Relaxed structures from a DFT study of one Cr atom on free-standing pristine monolayer 1T-HfSe2

They can include metastable forms and reference structures, such as a clean host or a free molecule. Learned potentials proposed many of the starting structures, and made any amorphous part.

A slab (1 Cr, 16 Hf and 32 Se atoms, net moment 2 μB), relaxed in r2SCAN+rVV10:
49
Lattice="15.019 0 0 -7.5095 13.0068 0 0 0 17" pbc="T T F"
Se 0.922 2.703 6.539
Se 4.701 2.717 6.493
Se 8.436 2.716 6.493
Se 12.216 2.704 6.539
Se -0.939 5.955 6.528
Se 2.81 5.965 6.513
Se 6.57 5.951 6.494
Se 10.329 5.965 6.513
Se -2.825 9.217 6.528
Se 0.944 9.219 6.527
Se 4.691 9.231 6.54
Se 8.447 9.232 6.54
Se -4.708 12.457 6.54
Se -0.941 12.46 6.512
Se 2.83 12.457 6.539
Se 6.57 12.465 6.57
Hf 2.862 1.655 8.028
Hf 10.274 1.654 8.027
Hf 6.568 8.072 8.027
Hf -0.939 1.645 8.101
Hf 6.57 1.623 8.081
Hf 0.938 4.889 8.087
Hf 4.685 4.879 8.081
Hf 8.45 4.883 8.081
Hf 12.196 4.885 8.086
Hf -4.689 8.126 8.087
Hf -0.942 8.13 8.068
Hf 2.809 8.124 8.087
Hf -6.56 11.372 8.102
Hf -2.811 11.384 8.087
Hf 0.926 11.379 8.086
Hf 4.675 11.374 8.101
Se 4.696 0.55 9.627
Se 8.442 0.552 9.626
Se 2.824 3.795 9.627
Se 6.569 3.794 9.635
Se 10.316 3.794 9.626
Se 0.93 7.05 9.64
Se 4.696 7.039 9.627
Se 8.441 7.038 9.627
Se -2.811 7.051 9.64
Se -0.94 10.291 9.64
Se 1.051 0.61 9.7
Se 12.086 0.608 9.699
Se -0.94 3.796 9.67
Se 6.57 10.167 9.7
Se -4.694 10.297 9.67
Se 2.813 10.297 9.67
Cr 6.569 12.467 10.507

A slab (1 Cr, 16 Hf and 32 Se atoms, net moment 2 μB), relaxed in r2SCAN+rVV10:
49
Lattice="15.019 0 0 -7.5095 13.0068 0 0 0 17" pbc="T T F"
Se 8.445 2.656 6.537
Se -0.929 5.913 6.536
Se 2.798 5.914 6.542
Se 6.578 5.922 6.491
Se 10.309 5.921 6.493
Se 8.443 9.148 6.504
Se -2.812 9.173 6.535
Se 0.934 9.164 6.546
Se 4.683 9.173 6.535
Se -4.691 12.44 6.533
Se -0.947 12.418 6.54
Se 2.815 12.419 6.536
Se 6.556 12.442 6.534
Se 4.679 2.644 6.556
Se 12.21 2.641 6.552
Se 0.932 2.654 6.638
Hf 4.753 4.872 8.033
Hf 12.151 4.865 8.034
Hf 8.446 11.294 8.029
Hf 2.851 1.56 8.125
Hf 6.581 1.58 8.096
Hf 10.32 1.584 8.094
Hf 14.046 1.562 8.135
Hf 8.453 4.828 8.09
Hf 0.936 4.88 8.1
Hf -0.948 8.099 8.104
Hf 2.818 8.103 8.1
Hf 6.569 8.101 8.088
Hf 10.328 8.095 8.088
Hf -2.821 11.326 8.104
Hf 0.938 11.344 8.09
Hf 4.697 11.332 8.097
Se 6.573 3.764 9.641
Se 10.32 3.763 9.646
Se -2.831 7.002 9.635
Se 4.705 7 9.632
Se 8.447 7.005 9.628
Se -4.703 10.243 9.646
Se 6.578 10.244 9.649
Se 0.941 0.362 9.704
Se 4.706 0.495 9.679
Se 8.448 0.496 9.656
Se 12.188 0.494 9.682
Se -1.045 3.824 9.707
Se 2.914 3.817 9.706
Se 0.939 7.014 9.671
Se -0.938 10.256 9.664
Se 2.814 10.256 9.661
Cr 0.931 2.657 10.509

A slab (1 Cr, 16 Hf and 32 Se atoms, net moment 2 μB), relaxed in r2SCAN+rVV10:
49
Lattice="15.019 0 0 -7.5095 13.0068 0 0 0 17" pbc="T T F"
Se 0.925 2.703 6.533
Se 4.711 2.716 6.503
Se 8.44 2.715 6.491
Se 6.574 5.945 6.5
Se -0.934 5.956 6.541
Se 2.81 5.965 6.534
Se 10.332 5.964 6.536
Se -2.815 9.213 6.533
Se 0.947 9.213 6.542
Se 4.693 9.227 6.534
Se 8.465 9.234 6.547
Se -4.705 12.442 6.542
Se -0.938 12.458 6.536
Se 2.828 12.45 6.549
Se 12.225 2.708 6.553
Se 6.581 12.461 6.644
Hf 2.849 1.651 8.036
Hf 10.255 1.664 8.038
Hf 6.565 8.082 8.038
Hf 6.552 1.622 8.089
Hf -0.941 1.676 8.114
Hf -2.821 4.895 8.096
Hf 0.95 4.889 8.104
Hf 4.686 4.88 8.089
Hf 8.445 4.895 8.089
Hf -0.951 8.133 8.086
Hf 2.809 8.115 8.104
Hf 10.318 8.128 8.093
Hf -6.541 11.364 8.142
Hf -2.818 11.391 8.094
Hf 0.918 11.374 8.097
Hf 4.649 11.358 8.109
Se 8.443 0.555 9.634
Se 2.826 3.795 9.643
Se 6.565 3.796 9.63
Se 10.311 3.792 9.636
Se 4.697 7.036 9.64
Se 1.05 0.618 9.708
Se 4.697 0.553 9.651
Se 12.101 0.599 9.705
Se -0.945 3.809 9.676
Se -2.815 7.049 9.655
Se 0.934 7.047 9.663
Se 8.44 7.037 9.651
Se 6.558 10.165 9.709
Se -4.681 10.289 9.683
Se -0.942 10.295 9.656
Se 2.8 10.294 9.674
Cr 6.583 12.459 10.509

A slab (1 Cr, 16 Hf and 32 Se atoms, net moment 2 μB), relaxed in r2SCAN+rVV10:
49
Lattice="15.019 0 0 -7.5095 13.0068 0 0 0 17" pbc="T T F"
Se 0.941 2.721 6.347
Se -2.824 9.239 6.349
Se 4.706 9.239 6.349
Se 8.452 9.214 6.322
Se -4.671 12.498 6.323
Se 6.555 12.497 6.321
Se 4.726 2.741 6.36
Se 8.449 2.731 6.372
Se 12.177 2.742 6.358
Se -0.939 5.982 6.359
Se 2.824 5.981 6.36
Se 6.581 5.954 6.361
Se 10.321 5.954 6.361
Se 0.942 9.241 6.36
Se -0.915 12.508 6.36
Se 2.797 12.509 6.359
Hf -6.568 11.404 7.761
Hf 2.861 1.675 7.878
Hf 10.321 1.655 7.948
Hf 14.046 1.677 7.879
Hf -2.807 4.905 7.928
Hf 0.941 4.904 7.909
Hf 4.688 4.905 7.928
Hf 6.574 8.103 7.88
Hf 10.332 8.108 7.882
Hf -0.937 8.152 7.91
Hf 2.822 8.156 7.91
Hf -2.77 11.43 7.88
Hf 0.941 11.395 7.927
Hf 4.656 11.431 7.877
Hf 6.588 1.658 7.952
Hf 8.454 4.893 7.95
Se 0.941 0.607 9.453
Se 4.675 0.552 9.484
Se 8.452 0.559 9.496
Se 12.224 0.552 9.483
Se -0.935 3.812 9.469
Se 2.819 3.813 9.468
Se 6.568 3.82 9.497
Se 10.336 3.82 9.496
Se -2.815 7.071 9.471
Se 0.941 7.067 9.475
Se 4.7 7.071 9.471
Se 8.45 7.089 9.486
Se -4.655 10.298 9.456
Se -0.938 10.322 9.469
Se 2.823 10.322 9.469
Se 6.538 10.3 9.452
Cr -6.569 11.405 10.679

A slab (1 Cr, 16 Hf and 32 Se atoms, net moment 2 μB), relaxed in r2SCAN+rVV10:
49
Lattice="15.019 0 0 -7.5095 13.0068 0 0 0 17" pbc="T T F"
Se 8.159 8.942 6.314
Se 6.25 12.889 6.703
Se 4.488 9.334 6.822
Se 6.556 5.785 6.947
Se 0.956 2.797 7.121
Se 12.047 2.875 7.103
Se 2.774 5.99 7.061
Se 2.643 12.599 7.055
Se 4.61 2.662 7.189
Se 8.358 2.731 7.164
Se -0.977 6.08 7.242
Se 0.781 9.288 7.17
Se -1.102 12.426 7.337
Se 10.406 6.125 7.385
Se -4.757 12.351 7.387
Se -3.044 9.218 7.562
Hf 6.477 8.147 8.067
Hf -5.803 10.075 8.28
Hf 4.746 11.563 8.349
Cr -7.063 12.365 8.386
Hf -1.023 1.773 8.612
Hf 4.645 4.894 8.622
Hf 2.839 8.22 8.557
Hf 10.249 1.686 8.721
Hf 0.953 4.929 8.675
Hf 8.415 4.922 8.666
Hf 2.673 1.636 8.822
Hf 6.492 1.67 8.769
Hf 12.252 4.789 8.78
Hf 0.969 11.444 8.751
Hf -0.839 8.145 8.876
Hf -2.754 11.391 9.152
Hf -4.33 7.791 9.392
Se 6.88 10.432 9.59
Se 4.776 7.206 9.979
Se 8.219 7.259 10.026
Se 12.172 0.521 10.129
Se 2.963 10.385 10.092
Se 8.42 0.61 10.302
Se -0.894 3.847 10.292
Se 10.257 3.84 10.299
Se 2.819 3.906 10.262
Se 6.529 3.905 10.255
Se 1.079 7.105 10.274
Se 4.618 0.679 10.427
Se 0.765 0.807 10.36
Se -0.789 10.325 10.468
Se -4.573 10.144 10.644
Se -2.448 6.848 10.686

A slab (16 Hf and 32 Se atoms), relaxed in r2SCAN+rVV10:
48
Lattice="15.019 0 0 -7.5095 13.0068 0 0 0 17" pbc="T T F"
Se 0.936 2.666 6.945
Se 4.691 2.664 6.945
Se 8.446 2.665 6.945
Se 12.2 2.664 6.945
Se -0.942 5.918 6.945
Se 2.813 5.918 6.945
Se 6.567 5.917 6.942
Se 10.324 5.917 6.942
Se -2.817 9.171 6.944
Se 0.936 9.169 6.947
Se 4.69 9.171 6.944
Se 8.446 9.169 6.942
Se -4.696 12.421 6.945
Se -0.94 12.421 6.947
Se 2.812 12.42 6.947
Se 6.568 12.421 6.945
Hf 2.818 1.588 8.501
Hf 6.569 1.583 8.501
Hf 10.326 1.584 8.501
Hf 14.079 1.587 8.502
Hf 0.94 4.836 8.5
Hf 4.696 4.841 8.499
Hf 8.448 4.833 8.498
Hf 12.203 4.838 8.499
Hf -0.94 8.088 8.501
Hf 2.813 8.089 8.502
Hf 6.571 8.09 8.497
Hf 10.322 8.088 8.496
Hf -2.819 11.337 8.501
Hf 0.938 11.342 8.504
Hf 4.693 11.338 8.502
Hf 8.448 11.345 8.498
Se 0.936 0.496 10.056
Se 4.691 0.499 10.056
Se 8.446 0.498 10.058
Se 12.201 0.499 10.056
Se -0.941 3.75 10.056
Se 2.813 3.749 10.056
Se 6.569 3.751 10.055
Se 10.322 3.751 10.055
Se -2.82 7 10.054
Se 0.936 7.002 10.057
Se 4.692 7 10.055
Se 8.446 7.002 10.051
Se -4.696 10.252 10.054
Se -0.943 10.252 10.057
Se 2.815 10.253 10.058
Se 6.569 10.252 10.055
